Relaxed structures: Cmcm CaTi2O4(001) on R-3m Sb(0001)

9 cells of CaTi2O4(001) on 8 of Sb(0001), with [710] along [41-50]; the film is strained by −0.2% and −2.9% in the plane and +1.4% along its normal. The learned potential PET-MAD placed the film on the substrate, for up to three pairs of terminations. DFT then relaxed up to 6 Å on each side of the interface, with the rest of the substrate held and the rest of the film rigid, and the same atoms of each slab alone.

The interface (27 Ca, 108 O, 64 Sb and 54 Ti atoms), relaxed in r2SCAN+rVV10:
253
Lattice="-2.1648 11.2488 0 -10.8241 -3.7496 0 0 0 43.2" pbc="T T F"
Sb -10.823 -3.744 6.919
Sb -8.659 0.005 6.919
Sb -4.329 0.005 6.919
Sb -10.823 3.755 6.919
Sb -6.494 3.755 6.919
Sb -2.164 3.755 6.919
Sb -8.659 7.504 6.919
Sb -4.329 7.504 6.919
Sb -8.656 -2.495 8.42
Sb -10.821 1.255 8.42
Sb -6.492 1.255 8.42
Sb -2.162 1.255 8.42
Sb -8.656 5.004 8.42
Sb -4.327 5.004 8.42
Sb -6.492 8.754 8.42
Sb -2.162 8.754 8.42
Sb -10.819 -1.246 10.74
Sb -6.49 -1.246 10.74
Sb -8.654 2.503 10.74
Sb -4.325 2.503 10.74
Sb -10.819 6.253 10.74
Sb -6.49 6.253 10.74
Sb -2.16 6.253 10.74
Sb -4.325 10.002 10.74
Sb -8.659 0 12.23
Sb -4.33 0 12.23
Sb 0 0 12.23
Sb -10.824 3.75 12.23
Sb -6.494 3.75 12.23
Sb -2.165 3.75 12.23
Sb -8.659 7.499 12.23
Sb -4.33 7.499 12.23
Sb -8.659 -2.5 14.492
Sb -10.824 1.25 14.492
Sb -6.495 1.25 14.492
Sb -2.165 1.25 14.492
Sb -8.659 5 14.492
Sb -4.33 5 14.492
Sb -6.495 8.749 14.492
Sb -2.165 8.749 14.492
Sb -10.835 -1.268 15.981
Sb -6.52 -1.234 16.006
Sb -8.648 2.511 15.97
Sb -4.331 2.497 15.963
Sb -10.882 6.271 16.018
Sb -6.522 6.26 15.994
Sb -2.165 6.275 15.962
Sb -4.45 10.069 16.128
Sb -10.742 3.647 18.139
Sb -2.199 3.707 18.061
Sb -4.229 7.458 18.132
Sb -8.688 0.044 18.224
Sb -4.304 0.035 18.212
Sb -8.566 7.537 18.201
Sb -10.776 -3.727 18.299
Sb -6.496 3.559 18.277
Sb -4.258 4.949 19.599
Sb -8.582 4.978 19.585
Sb -2.057 8.634 19.601
Sb -6.373 8.784 19.618
Sb -8.622 -2.425 19.698
Sb -10.974 1.208 19.65
Sb -2.283 1.366 19.742
Sb -6.977 1.376 20.082
Ca -4.293 0.322 22.304
Ca -9.242 -0.074 22.354
Ca -2.849 6.183 22.404
Ca -10.082 -2.979 22.536
Ca -8.649 2.869 22.483
Ca -3.51 3.251 22.463
Ca -7.938 5.762 22.591
Ca -7.234 8.687 22.667
Ca -2.166 9.095 22.693
O -11.212 -1.121 22.788
O -6.226 -0.708 22.784
O -1.182 -0.313 22.776
O -10.489 1.72 22.846
O -5.404 2.161 22.816
O -9.87 4.675 22.825
O -4.73 5.071 22.85
O -9.137 7.577 22.798
O -4.067 7.963 22.807
O -8.659 -1.722 24.005
O -7.929 1.188 24.005
O -2.88 1.596 23.995
O -7.213 4.077 24.007
O -2.159 4.52 23.989
O -11.548 6.607 24.035
O -6.497 6.988 24.029
O -1.451 7.385 24.026
O -5.776 9.952 23.997
Ti -6.925 -0.563 24.431
Ti -1.898 -0.152 24.412
Ti -11.259 1.891 24.434
Ti -6.187 2.316 24.418
Ti -1.127 2.756 24.416
Ti -9.818 7.755 24.448
Ti -4.752 8.152 24.45
Ti -10.525 4.816 24.476
Ti -5.469 5.23 24.456
O -0.401 1.037 25.225
O -9.062 6.032 25.249
O -8.322 8.956 25.209
O -3.271 9.368 25.203
O -10.518 0.207 25.29
O -5.466 0.625 25.275
O -9.799 3.106 25.274
O -4.743 3.528 25.279
O -4.033 6.445 25.29
Ti -9.645 -1.525 25.803
Ti -4.589 -1.104 25.805
Ti -8.916 1.382 25.811
Ti -3.867 1.799 25.802
Ti -8.2 4.283 25.814
Ti -3.145 4.709 25.812
Ti -12.534 6.806 25.814
Ti -7.481 7.209 25.816
Ti -2.437 7.613 25.814
O -7.965 -0.371 26.215
O -2.908 0.046 26.212
O -7.244 2.541 26.217
O -2.191 2.96 26.206
O -11.588 5.048 26.228
O -6.536 5.458 26.23
O -1.482 5.871 26.229
O -10.851 7.969 26.223
O -5.803 8.389 26.217
Ca -7.259 -2.058 27.66
O -10.222 -1.4 27.66
O -5.171 -0.983 27.66
Ca -11.589 0.442 27.66
Ca -6.538 0.859 27.66
Ca -1.486 1.275 27.66
O -9.5 1.517 27.66
O -4.449 1.933 27.66
Ca -10.867 3.359 27.66
Ca -5.816 3.775 27.66
O -8.779 4.433 27.66
O -3.728 4.849 27.66
Ca -10.146 6.275 27.66
Ca -5.094 6.692 27.66
O -8.057 7.349 27.66
O -3.006 7.766 27.66
Ca -4.373 9.608 27.66
O -2.284 10.682 27.66
O -7.93 -0.383 29.122
O -2.879 0.034 29.122
O -7.209 2.533 29.122
O -2.157 2.95 29.122
O -11.538 5.033 29.122
O -6.487 5.45 29.122
O -1.436 5.866 29.122
O -10.817 7.949 29.122
O -5.766 8.366 29.122
Ti -9.653 -1.535 29.538
Ti -4.601 -1.118 29.538
Ti -8.931 1.382 29.538
Ti -3.88 1.798 29.538
Ti -8.21 4.298 29.538
Ti -3.158 4.715 29.538
Ti -12.539 6.798 29.538
Ti -7.488 7.214 29.538
Ti -2.437 7.631 29.538
O -10.46 0.197 30.203
O -5.408 0.614 30.203
O -0.357 1.03 30.203
O -9.738 3.113 30.203
O -4.687 3.53 30.203
O -9.016 6.03 30.203
O -3.965 6.446 30.203
O -8.295 8.946 30.203
O -3.243 9.363 30.203
Ti -6.936 -0.57 30.868
Ti -1.885 -0.154 30.868
Ti -11.266 1.93 30.868
Ti -6.214 2.346 30.868
Ti -1.163 2.763 30.868
Ti -10.544 4.846 30.868
Ti -5.493 5.263 30.868
Ti -9.823 7.762 30.868
Ti -4.771 8.179 30.868
O -8.655 -1.717 31.286
O -7.934 1.2 31.286
O -2.882 1.616 31.286
O -7.212 4.116 31.286
O -2.161 4.532 31.286
O -11.542 6.616 31.286
O -6.49 7.032 31.286
O -1.439 7.449 31.286
O -5.769 9.948 31.286
Ca -10.077 -2.95 32.698
O -6.367 -0.692 32.73
O -1.315 -0.275 32.73
Ca -9.355 -0.033 32.698
Ca -4.304 0.383 32.698
O -10.696 1.808 32.73
O -5.645 2.225 32.73
O -0.594 2.641 32.73
Ca -8.634 2.883 32.698
Ca -3.583 3.3 32.698
O -9.975 4.724 32.73
O -4.923 5.141 32.73
Ca -7.912 5.8 32.698
Ca -2.861 6.216 32.698
O -9.253 7.641 32.73
O -4.202 8.057 32.73
Ca -7.191 8.716 32.698
Ca -2.139 9.133 32.698
O -8.621 -1.732 34.095
O -7.899 1.185 34.095
O -2.848 1.601 34.095
O -12.229 3.684 34.095
O -7.178 4.101 34.095
O -2.126 4.518 34.095
O -11.507 6.601 34.095
O -6.456 7.017 34.095
O -5.734 9.934 34.095
Ti -6.901 -0.577 34.652
Ti -1.85 -0.161 34.652
Ti -11.231 1.922 34.652
Ti -6.18 2.339 34.652
Ti -1.128 2.756 34.652
Ti -10.509 4.839 34.652
Ti -5.458 5.255 34.652
Ti -9.788 7.755 34.652
Ti -4.736 8.172 34.652
O -10.381 0.193 35.222
O -5.33 0.61 35.222
O -0.279 1.026 35.222
O -9.659 3.109 35.222
O -4.608 3.526 35.222
O -8.938 6.026 35.222
O -3.887 6.442 35.222
O -8.216 8.942 35.222
O -3.165 9.359 35.222
Ti -9.493 -1.541 35.724
Ti -4.442 -1.125 35.724
Ti -8.772 1.375 35.724
Ti -3.72 1.792 35.724
Ti -8.05 4.291 35.724
Ti -2.999 4.708 35.724
Ti -12.38 6.791 35.724
Ti -7.329 7.208 35.724
Ti -2.277 7.624 35.724
O -8.02 -0.349 36.31
O -2.969 0.067 36.31
O -7.298 2.567 36.31
O -2.247 2.984 36.31
O -11.628 5.067 36.31
O -6.577 5.483 36.31
O -1.525 5.9 36.31
O -10.906 7.983 36.31
O -5.855 8.4 36.31

The strained slab of Cmcm CaTi2O4(001) alone (27 Ca, 108 O and 54 Ti atoms), relaxed in r2SCAN+rVV10:
189
Lattice="-2.1648 11.2488 0 -10.8241 -3.7496 0 0 0 26.88" pbc="T T F"
Ca -10.063 -3.006 6.558
Ca -9.342 -0.09 6.558
Ca -4.29 0.327 6.558
Ca -8.62 2.826 6.558
Ca -3.569 3.243 6.558
Ca -7.899 5.743 6.558
Ca -2.847 6.159 6.558
Ca -7.177 8.659 6.558
Ca -2.126 9.076 6.558
O -11.248 -1.182 6.685
O -6.197 -0.765 6.685
O -1.145 -0.349 6.685
O -10.526 1.734 6.685
O -5.475 2.151 6.685
O -9.805 4.651 6.685
O -4.753 5.067 6.685
O -9.083 7.567 6.685
O -4.032 7.984 6.685
O -8.623 -1.773 7.933
O -7.901 1.144 7.933
O -2.85 1.56 7.933
O -12.231 3.643 7.933
O -7.179 4.06 7.933
O -2.128 4.476 7.933
O -11.509 6.56 7.933
O -6.458 6.976 7.933
O -5.736 9.893 7.933
Ti -6.878 -0.618 8.374
Ti -1.827 -0.201 8.374
Ti -11.208 1.882 8.374
Ti -6.156 2.299 8.374
Ti -1.105 2.715 8.374
Ti -10.486 4.798 8.374
Ti -5.435 5.215 8.374
Ti -9.764 7.715 8.374
Ti -4.713 8.131 8.374
O -10.449 0.165 9.139
O -5.398 0.582 9.139
O -0.347 0.998 9.139
O -9.728 3.081 9.139
O -4.676 3.498 9.139
O -9.006 5.998 9.139
O -3.955 6.414 9.139
O -8.284 8.914 9.139
O -3.233 9.331 9.139
Ti -9.611 -1.568 9.744
Ti -4.559 -1.151 9.744
Ti -8.889 1.349 9.744
Ti -3.838 1.765 9.744
Ti -8.167 4.265 9.744
Ti -3.116 4.681 9.744
Ti -12.497 6.765 9.744
Ti -7.446 7.181 9.744
Ti -2.395 7.598 9.744
O -7.918 -0.407 10.139
O -2.867 0.01 10.139
O -7.197 2.51 10.139
O -2.145 2.926 10.139
O -11.526 5.009 10.139
O -6.475 5.426 10.139
O -1.424 5.843 10.139
O -10.805 7.926 10.139
O -5.753 8.342 10.139
Ca -7.224 -2.09 11.593
O -10.187 -1.432 11.593
O -5.135 -1.016 11.593
Ca -11.553 0.41 11.593
Ca -6.502 0.826 11.593
Ca -1.451 1.243 11.593
O -9.465 1.484 11.593
O -4.414 1.901 11.593
Ca -10.832 3.326 11.593
Ca -5.781 3.743 11.593
O -8.743 4.4 11.593
O -3.692 4.817 11.593
Ca -10.11 6.242 11.593
Ca -5.059 6.659 11.593
O -8.022 7.317 11.593
O -2.97 7.733 11.593
Ca -4.337 9.575 11.593
O -2.249 10.65 11.593
O -7.895 -0.416 13.055
O -2.844 0.001 13.055
O -7.173 2.501 13.055
O -2.122 2.917 13.055
O -11.503 5 13.055
O -6.452 5.417 13.055
O -1.4 5.834 13.055
O -10.781 7.917 13.055
O -5.73 8.333 13.055
Ti -9.617 -1.567 13.471
Ti -4.566 -1.151 13.471
Ti -8.896 1.349 13.471
Ti -3.844 1.766 13.471
Ti -8.174 4.265 13.471
Ti -3.123 4.682 13.471
Ti -12.504 6.765 13.471
Ti -7.453 7.182 13.471
Ti -2.401 7.598 13.471
O -10.424 0.164 14.136
O -5.373 0.581 14.136
O -0.322 0.998 14.136
O -9.703 3.081 14.136
O -4.651 3.497 14.136
O -8.981 5.997 14.136
O -3.93 6.414 14.136
O -8.259 8.913 14.136
O -3.208 9.33 14.136
Ti -6.901 -0.603 14.801
Ti -1.85 -0.186 14.801
Ti -11.23 1.897 14.801
Ti -6.179 2.313 14.801
Ti -1.128 2.73 14.801
Ti -10.509 4.813 14.801
Ti -5.457 5.23 14.801
Ti -9.787 7.73 14.801
Ti -4.736 8.146 14.801
O -8.62 -1.75 15.219
O -7.898 1.167 15.219
O -2.847 1.584 15.219
O -12.228 3.667 15.219
O -7.177 4.083 15.219
O -2.125 4.5 15.219
O -11.506 6.583 15.219
O -6.455 7 15.219
O -5.734 9.916 15.219
Ca -10.042 -2.982 16.631
Ca -9.32 -0.066 16.631
Ca -4.269 0.351 16.631
Ca -8.598 2.851 16.631
Ca -3.547 3.267 16.631
Ca -7.877 5.767 16.631
Ca -2.826 6.184 16.631
Ca -7.155 8.683 16.631
Ca -2.104 9.1 16.631
O -6.331 -0.724 16.664
O -1.28 -0.308 16.664
O -10.661 1.776 16.664
O -5.61 2.192 16.664
O -0.558 2.609 16.664
O -9.939 4.692 16.664
O -4.888 5.109 16.664
O -9.218 7.608 16.664
O -4.166 8.025 16.664
O -8.585 -1.764 18.028
O -7.864 1.152 18.028
O -2.813 1.569 18.028
O -12.194 3.652 18.028
O -7.142 4.068 18.028
O -2.091 4.485 18.028
O -11.472 6.568 18.028
O -6.421 6.985 18.028
O -5.699 9.901 18.028
Ti -6.866 -0.61 18.585
Ti -1.815 -0.193 18.585
Ti -11.195 1.89 18.585
Ti -6.144 2.306 18.585
Ti -1.093 2.723 18.585
Ti -10.474 4.806 18.585
Ti -5.423 5.223 18.585
Ti -9.752 7.723 18.585
Ti -4.701 8.139 18.585
O -10.346 0.16 19.156
O -5.294 0.577 19.156
O -0.243 0.994 19.156
O -9.624 3.077 19.156
O -4.573 3.494 19.156
O -8.902 5.993 19.156
O -3.851 6.41 19.156
O -8.181 8.91 19.156
O -3.13 9.326 19.156
Ti -9.458 -1.574 19.657
Ti -4.407 -1.157 19.657
Ti -8.736 1.342 19.657
Ti -3.685 1.759 19.657
Ti -8.015 4.259 19.657
Ti -2.963 4.676 19.657
Ti -12.344 6.759 19.657
Ti -7.293 7.175 19.657
Ti -2.242 7.592 19.657
O -7.984 -0.382 20.243
O -2.933 0.035 20.243
O -7.263 2.534 20.243
O -2.212 2.951 20.243
O -11.593 5.034 20.243
O -6.541 5.451 20.243
O -1.49 5.867 20.243
O -10.871 7.951 20.243
O -5.82 8.367 20.243

The interface (27 Ca, 108 O, 64 Sb and 54 Ti atoms), relaxed in r2SCAN+rVV10:
253
Lattice="-2.1648 11.2488 0 -10.8241 -3.7496 0 0 0 43.2" pbc="T T F"
Sb -10.823 -3.744 7.222
Sb -8.659 0.005 7.222
Sb -4.329 0.005 7.222
Sb -10.823 3.755 7.222
Sb -6.494 3.755 7.222
Sb -2.164 3.755 7.222
Sb -8.659 7.504 7.222
Sb -4.329 7.504 7.222
Sb -8.656 -2.495 8.723
Sb -10.821 1.255 8.723
Sb -6.492 1.255 8.723
Sb -2.162 1.255 8.723
Sb -8.656 5.004 8.723
Sb -4.327 5.004 8.723
Sb -6.492 8.754 8.723
Sb -2.162 8.754 8.723
Sb -10.819 -1.246 11.043
Sb -6.49 -1.246 11.043
Sb -8.654 2.503 11.043
Sb -4.325 2.503 11.043
Sb -10.819 6.253 11.043
Sb -6.49 6.253 11.043
Sb -2.16 6.253 11.043
Sb -4.325 10.002 11.043
Sb -8.659 0 12.532
Sb -4.33 0 12.532
Sb 0 0 12.532
Sb -10.824 3.75 12.532
Sb -6.494 3.75 12.532
Sb -2.165 3.75 12.532
Sb -8.659 7.499 12.532
Sb -4.33 7.499 12.532
Sb -8.659 -2.5 14.794
Sb -10.824 1.25 14.794
Sb -6.495 1.25 14.794
Sb -2.165 1.25 14.794
Sb -8.659 5 14.794
Sb -4.33 5 14.794
Sb -6.495 8.749 14.794
Sb -2.165 8.749 14.794
Sb -10.819 -1.236 16.288
Sb -6.461 -1.214 16.302
Sb -8.673 2.502 16.315
Sb -4.335 2.496 16.305
Sb -10.83 6.204 16.287
Sb -6.495 6.22 16.296
Sb -2.181 6.253 16.323
Sb -4.331 9.957 16.329
Sb -8.704 7.537 18.201
Sb -10.753 -3.64 18.369
Sb -4.479 7.519 18.518
Sb -4.19 0.094 18.616
Sb -8.583 -0.02 18.671
Sb -10.969 3.772 18.741
Sb -2.168 3.692 18.803
Sb -6.594 3.754 18.769
Sb -8.527 -2.612 19.933
Sb -6.757 8.809 19.856
Sb -2.431 8.956 19.899
Sb -8.814 5.249 19.974
Sb -10.786 1.108 20.203
Sb -6.332 1.143 20.2
Sb -4.402 4.928 20.23
Sb -1.728 1.235 20.283
O -3.369 1.751 22.436
O -11.972 6.74 22.431
O -9.117 -1.558 22.466
O -4.004 -1.143 22.457
O -8.374 1.326 22.462
O -7.604 4.166 22.509
O -2.535 4.626 22.503
O -6.902 7.091 22.462
O -1.854 7.486 22.485
Ti -7.704 8.872 22.811
Ti -2.642 9.281 22.821
Ti -10.716 -2.771 22.852
Ti -9.932 0.15 22.877
Ti -4.931 0.562 22.865
Ti -4.156 3.473 22.887
Ti -8.47 5.931 22.857
Ti -3.439 6.346 22.916
Ti -9.197 3.031 22.958
O -6.448 -0.674 23.534
O -1.386 -0.253 23.543
O -9.312 7.696 23.467
O -4.27 8.11 23.504
O -5.714 2.282 23.599
O -0.665 2.697 23.602
O -10.053 4.769 23.561
O -10.749 1.844 23.655
O -4.979 5.168 23.661
Ti -8.034 -1.835 24.073
Ti -7.301 1.064 24.103
Ti -2.261 1.494 24.091
Ti -11.628 3.582 24.112
Ti -6.578 4.007 24.125
Ti -1.531 4.417 24.118
Ti -10.9 6.533 24.063
Ti -5.85 6.919 24.092
Ti -5.133 9.852 24.072
O -9.732 -2.985 24.568
O -8.997 -0.079 24.605
O -3.963 0.338 24.582
O -8.288 2.838 24.626
O -3.221 3.257 24.601
O -7.574 5.751 24.599
O -2.521 6.171 24.615
O -6.844 8.686 24.555
O -1.784 9.095 24.575
O -7.469 -1.963 26.005
Ca -10.448 -1.304 25.976
Ca -5.395 -0.886 25.975
O -6.742 0.954 26.023
O -1.702 1.368 26.016
Ca -9.732 1.612 26
Ca -4.669 2.029 25.982
O -11.079 3.465 26.03
O -6.023 3.87 26.038
O -0.97 4.289 26.045
Ca -9.021 4.546 26.002
Ca -3.966 4.952 26.001
O -10.357 6.391 26.001
O -5.308 6.808 26.016
Ca -8.276 7.453 25.975
Ca -3.232 7.876 25.988
O -4.583 9.71 26.006
Ca -2.502 10.783 25.968
O -9.773 -2.97 27.444
O -9.051 -0.054 27.444
O -4 0.363 27.444
O -8.329 2.863 27.444
O -3.278 3.279 27.444
O -7.608 5.779 27.444
O -2.556 6.196 27.444
O -6.886 8.695 27.444
O -1.835 9.112 27.444
Ti -8.055 -1.822 27.863
Ti -7.333 1.094 27.863
Ti -2.282 1.511 27.863
Ti -11.663 3.594 27.863
Ti -6.612 4.011 27.863
Ti -1.561 4.427 27.863
Ti -10.941 6.51 27.863
Ti -5.89 6.927 27.863
Ti -5.169 9.843 27.863
O -6.523 -0.638 28.523
O -1.472 -0.222 28.523
O -10.853 1.861 28.523
O -5.801 2.278 28.523
O -0.75 2.695 28.523
O -10.131 4.778 28.523
O -5.08 5.194 28.523
O -9.409 7.694 28.523
O -4.358 8.111 28.523
Ti -10.772 -2.785 29.193
Ti -10.05 0.131 29.193
Ti -4.999 0.548 29.193
Ti -9.329 3.047 29.193
Ti -4.277 3.464 29.193
Ti -8.607 5.964 29.193
Ti -3.556 6.38 29.193
Ti -7.886 8.88 29.193
Ti -2.834 9.297 29.193
O -9.048 -1.636 29.61
O -3.997 -1.219 29.61
O -8.326 1.28 29.61
O -3.275 1.697 29.61
O -7.605 4.197 29.61
O -2.554 4.613 29.61
O -11.935 6.697 29.61
O -6.883 7.113 29.61
O -1.832 7.53 29.61
Ca -7.655 -0.395 31.07
Ca -2.604 0.022 31.07
O -10.618 0.263 31.07
O -5.566 0.68 31.07
O -0.515 1.096 31.07
Ca -6.933 2.522 31.07
Ca -1.882 2.938 31.07
O -9.896 3.18 31.07
O -4.845 3.596 31.07
Ca -11.263 5.022 31.07
Ca -6.212 5.438 31.07
Ca -1.16 5.855 31.07
O -9.175 6.096 31.07
O -4.123 6.513 31.07
Ca -10.541 7.938 31.07
Ca -5.49 8.355 31.07
O -8.453 9.012 31.07
O -3.402 9.429 31.07
O -9.059 -1.628 32.52
O -4.008 -1.211 32.52
O -8.337 1.289 32.52
O -3.286 1.705 32.52
O -7.616 4.205 32.52
O -2.564 4.622 32.52
O -11.945 6.705 32.52
O -6.894 7.121 32.52
O -1.843 7.538 32.52
Ti -10.765 -2.782 32.912
Ti -10.043 0.134 32.912
Ti -4.992 0.551 32.912
Ti -9.322 3.05 32.912
Ti -4.271 3.467 32.912
Ti -8.6 5.967 32.912
Ti -3.549 6.383 32.912
Ti -7.879 8.883 32.912
Ti -2.827 9.3 32.912
O -6.531 -0.64 33.557
O -1.48 -0.224 33.557
O -10.861 1.859 33.557
O -5.809 2.276 33.557
O -0.758 2.692 33.557
O -10.139 4.776 33.557
O -5.088 5.192 33.557
O -9.418 7.692 33.557
O -4.366 8.108 33.557
Ti -8.039 -1.836 34.282
Ti -7.318 1.08 34.282
Ti -2.266 1.497 34.282
Ti -11.647 3.58 34.282
Ti -6.596 3.996 34.282
Ti -1.545 4.413 34.282
Ti -10.926 6.496 34.282
Ti -5.874 6.913 34.282
Ti -5.153 9.829 34.282
O -9.777 -2.988 34.719
O -9.055 -0.072 34.719
O -4.004 0.345 34.719
O -8.334 2.845 34.719
O -3.283 3.261 34.719
O -7.612 5.761 34.719
O -2.561 6.178 34.719
O -6.891 8.677 34.719
O -1.839 9.094 34.719
O -7.378 -1.969 36.001
Ca -10.535 -1.291 36.027
Ca -5.484 -0.875 36.027
O -6.656 0.947 36.001
O -1.605 1.364 36.001
Ca -9.813 1.625 36.027
Ca -4.762 2.042 36.027
O -10.986 3.447 36.001
O -5.935 3.863 36.001
O -0.884 4.28 36.001
Ca -9.092 4.541 36.027
Ca -4.04 4.958 36.027
O -10.264 6.363 36.001
O -5.213 6.78 36.001
Ca -8.37 7.458 36.027
Ca -3.319 7.874 36.027
O -4.492 9.696 36.001
Ca -2.597 10.791 36.027

The strained slab of Cmcm CaTi2O4(001) alone (27 Ca, 108 O and 54 Ti atoms), relaxed in r2SCAN+rVV10:
189
Lattice="-2.1648 11.2488 0 -10.8241 -3.7496 0 0 0 26.88" pbc="T T F"
O -9.156 -1.602 6.611
O -4.105 -1.185 6.611
O -8.434 1.314 6.611
O -3.383 1.731 6.611
O -7.713 4.23 6.611
O -2.661 4.647 6.611
O -12.042 6.73 6.611
O -6.991 7.147 6.611
O -1.94 7.563 6.611
Ti -10.622 -2.799 7.18
Ti -9.901 0.118 7.18
Ti -4.849 0.534 7.18
Ti -9.179 3.034 7.18
Ti -4.128 3.45 7.18
Ti -8.457 5.95 7.18
Ti -3.406 6.367 7.18
Ti -7.736 8.867 7.18
Ti -2.685 9.283 7.18
O -6.47 -0.644 7.706
O -1.418 -0.227 7.706
O -10.799 1.856 7.706
O -5.748 2.273 7.706
O -0.697 2.689 7.705
O -10.078 4.772 7.706
O -5.026 5.189 7.706
O -9.356 7.689 7.706
O -4.305 8.105 7.706
Ti -8.022 -1.835 8.299
Ti -7.3 1.081 8.299
Ti -2.249 1.498 8.299
Ti -11.63 3.581 8.299
Ti -6.579 3.998 8.299
Ti -1.528 4.414 8.299
Ti -10.909 6.497 8.299
Ti -5.857 6.914 8.299
Ti -5.136 9.83 8.299
O -9.749 -2.99 8.835
O -9.028 -0.073 8.835
O -3.976 0.343 8.835
O -8.306 2.843 8.835
O -3.255 3.26 8.835
O -7.584 5.76 8.835
O -2.533 6.176 8.835
O -6.863 8.676 8.835
O -1.812 9.092 8.835
O -7.481 -1.955 10.211
Ca -10.47 -1.296 10.239
Ca -5.418 -0.88 10.239
O -6.759 0.961 10.211
O -1.708 1.378 10.211
Ca -9.748 1.62 10.239
Ca -4.697 2.037 10.239
O -11.088 3.461 10.211
O -6.037 3.878 10.211
O -0.986 4.294 10.211
Ca -9.027 4.536 10.239
Ca -3.975 4.953 10.239
O -10.367 6.377 10.211
O -5.316 6.794 10.211
Ca -8.305 7.453 10.239
Ca -3.254 7.869 10.239
O -4.594 9.71 10.211
Ca -2.532 10.786 10.239
O -9.78 -2.973 11.66
O -9.059 -0.057 11.66
O -4.007 0.36 11.66
O -8.337 2.86 11.66
O -3.286 3.276 11.66
O -7.615 5.776 11.66
O -2.564 6.193 11.66
O -6.894 8.692 11.66
O -1.842 9.109 11.66
Ti -8.063 -1.825 12.079
Ti -7.341 1.091 12.079
Ti -2.29 1.508 12.079
Ti -11.671 3.591 12.079
Ti -6.62 4.008 12.079
Ti -1.568 4.424 12.079
Ti -10.949 6.507 12.079
Ti -5.898 6.924 12.079
Ti -5.176 9.84 12.079
O -6.531 -0.641 12.739
O -1.479 -0.225 12.739
O -10.86 1.858 12.739
O -5.809 2.275 12.739
O -0.758 2.692 12.739
O -10.139 4.775 12.739
O -5.087 5.191 12.739
O -9.417 7.691 12.739
O -4.366 8.108 12.739
Ti -10.78 -2.788 13.409
Ti -10.058 0.128 13.409
Ti -5.007 0.545 13.409
Ti -9.336 3.044 13.409
Ti -4.285 3.461 13.409
Ti -8.615 5.961 13.409
Ti -3.563 6.377 13.409
Ti -7.893 8.877 13.409
Ti -2.842 9.294 13.409
O -9.056 -1.639 13.825
O -4.005 -1.222 13.825
O -8.334 1.277 13.825
O -3.283 1.694 13.825
O -7.612 4.194 13.825
O -2.561 4.61 13.825
O -11.942 6.694 13.825
O -6.891 7.11 13.825
O -1.84 7.527 13.825
Ca -7.663 -0.398 15.286
Ca -2.611 0.019 15.286
O -10.625 0.26 15.286
O -5.574 0.677 15.286
O -0.523 1.093 15.286
Ca -6.941 2.519 15.286
Ca -1.89 2.936 15.286
O -9.904 3.177 15.286
O -4.853 3.593 15.286
Ca -11.271 5.019 15.286
Ca -6.219 5.435 15.286
Ca -1.168 5.852 15.286
O -9.182 6.093 15.286
O -4.131 6.51 15.286
Ca -10.549 7.935 15.286
Ca -5.498 8.352 15.286
O -8.46 9.009 15.286
O -3.409 9.426 15.286
O -9.067 -1.631 16.736
O -4.015 -1.214 16.736
O -8.345 1.286 16.736
O -3.294 1.702 16.736
O -7.623 4.202 16.736
O -2.572 4.619 16.736
O -11.953 6.702 16.736
O -6.902 7.118 16.736
O -1.85 7.535 16.736
Ti -10.773 -2.785 17.127
Ti -10.051 0.131 17.127
Ti -5 0.548 17.127
Ti -9.329 3.047 17.127
Ti -4.278 3.464 17.127
Ti -8.608 5.964 17.127
Ti -3.557 6.38 17.127
Ti -7.886 8.88 17.127
Ti -2.835 9.297 17.127
O -6.539 -0.643 17.773
O -1.487 -0.227 17.773
O -10.868 1.856 17.773
O -5.817 2.273 17.773
O -0.766 2.689 17.773
O -10.147 4.773 17.773
O -5.096 5.189 17.773
O -9.425 7.689 17.773
O -4.374 8.105 17.773
Ti -8.047 -1.839 18.498
Ti -7.325 1.077 18.498
Ti -2.274 1.494 18.498
Ti -11.655 3.577 18.498
Ti -6.604 3.993 18.498
Ti -1.552 4.41 18.498
Ti -10.933 6.493 18.498
Ti -5.882 6.91 18.498
Ti -5.16 9.826 18.498
O -9.785 -2.991 18.935
O -9.063 -0.075 18.935
O -4.012 0.342 18.935
O -8.341 2.842 18.935
O -3.29 3.258 18.935
O -7.62 5.758 18.935
O -2.568 6.175 18.935
O -6.898 8.674 18.935
O -1.847 9.091 18.935
O -7.386 -1.972 20.217
Ca -10.543 -1.294 20.243
Ca -5.491 -0.878 20.243
O -6.664 0.944 20.217
O -1.613 1.361 20.217
Ca -9.821 1.622 20.243
Ca -4.77 2.039 20.243
O -10.994 3.444 20.217
O -5.943 3.86 20.217
O -0.891 4.277 20.217
Ca -9.099 4.538 20.243
Ca -4.048 4.955 20.243
O -10.272 6.36 20.217
O -5.221 6.777 20.217
Ca -8.378 7.455 20.243
Ca -3.326 7.871 20.243
O -4.499 9.693 20.217
Ca -2.605 10.788 20.243
